Relaxed surfaces of Y2HfS5 (Pnma)

Miller indices refer to the conventional cell with roughly a = 11.5 Å, b = 7.7 Å, c = 7.2 Å. A slab's termination, or an adsorbate's site, needn't be the most stable one. Unless it was free, the lattice is the bulk crystal's, which may come from another functional.

A (011) slab (12 Hf, 60 S and 24 Y atoms), relaxed in r2SCAN+rVV10 with the first 44 atoms held:
96
Lattice="10.5732 0 0 0 11.486 0 0 0 30.8514" pbc="T T F"
S 1.003 6.808 12.128
S 6.29 10.421 12.128
S 8.341 7.824 12.349
S 3.054 9.405 12.349
Y 5.39 7.792 12.651
Y 0.103 9.437 12.651
Y 10.47 2.049 12.925
Y 5.183 3.694 12.925
S 7.519 2.081 13.227
S 2.232 3.662 13.227
S 4.283 1.065 13.448
S 9.57 4.678 13.448
S 6.435 5.783 14.384
S 3.409 6.808 14.381
S 8.696 10.421 14.381
S 1.148 11.447 14.384
Hf 6.323 0.066 14.503
Hf 1.037 5.677 14.503
S 0.477 8.127 15.1
S 5.764 9.102 15.1
Y 8.233 7.792 15.314
Y 2.946 9.437 15.314
Y 2.686 2.049 15.538
Y 7.972 3.694 15.538
S 10.441 2.384 15.751
S 5.154 3.359 15.751
Hf 4.595 5.809 16.348
Hf 9.882 11.42 16.348
S 4.484 0.04 16.467
S 7.509 1.065 16.47
S 2.222 4.678 16.47
S 9.77 5.704 16.467
S 6.635 6.808 17.403
S 1.349 10.421 17.403
S 3.4 7.824 17.624
S 8.686 9.405 17.624
Y 0.448 7.792 17.926
Y 5.735 9.437 17.926
Y 5.529 2.049 18.201
Y 0.242 3.694 18.201
S 2.577 2.081 18.502
S 7.864 3.662 18.502
S 9.915 1.065 18.724
S 4.628 4.678 18.724
S 9.432 0.933 8.047
S 2.005 2.151 8.042
Y 4.856 2.285 7.974
Y 10.142 3.458 7.974
S 7.292 3.592 8.042
S 4.146 4.81 8.047
S 6.173 0.017 9.023
S 0.886 5.726 9.023
S 8.281 6.811 8.962
S 2.994 10.418 8.962
Hf 0.769 0.091 9.395
Hf 6.056 5.652 9.395
S 5.41 8.095 9.787
S 0.123 9.135 9.787
Y 2.548 7.829 10.074
Y 7.835 9.4 10.074
Y 7.675 1.95 10.293
Y 2.388 3.793 10.293
S 4.824 2.365 10.565
S 10.111 3.378 10.565
Hf 9.524 5.885 10.984
Hf 4.238 11.344 10.984
S 9.446 0.048 11.247
S 4.159 5.695 11.247
S 1.936 1.101 11.274
S 7.223 4.642 11.274
S 1.473 5.791 19.604
S 8.982 6.844 19.577
S 3.696 10.385 19.577
S 6.759 11.438 19.604
Hf 1.394 0.142 19.867
Hf 6.681 5.601 19.867
S 6.094 8.108 20.286
S 0.808 9.121 20.286
Y 3.243 7.693 20.558
Y 8.53 9.536 20.558
Y 8.37 2.086 20.777
Y 3.084 3.657 20.777
S 5.509 2.351 21.064
S 0.222 3.392 21.064
Hf 10.149 5.834 21.457
Hf 4.863 11.395 21.457
S 4.745 5.76 21.829
S 10.032 11.469 21.829
S 2.638 1.068 21.889
S 7.924 4.675 21.889
S 1.486 6.676 22.805
S 8.913 7.894 22.81
S 3.627 9.335 22.81
S 6.773 10.553 22.805
Y 6.063 8.028 22.878
Y 0.776 9.201 22.878
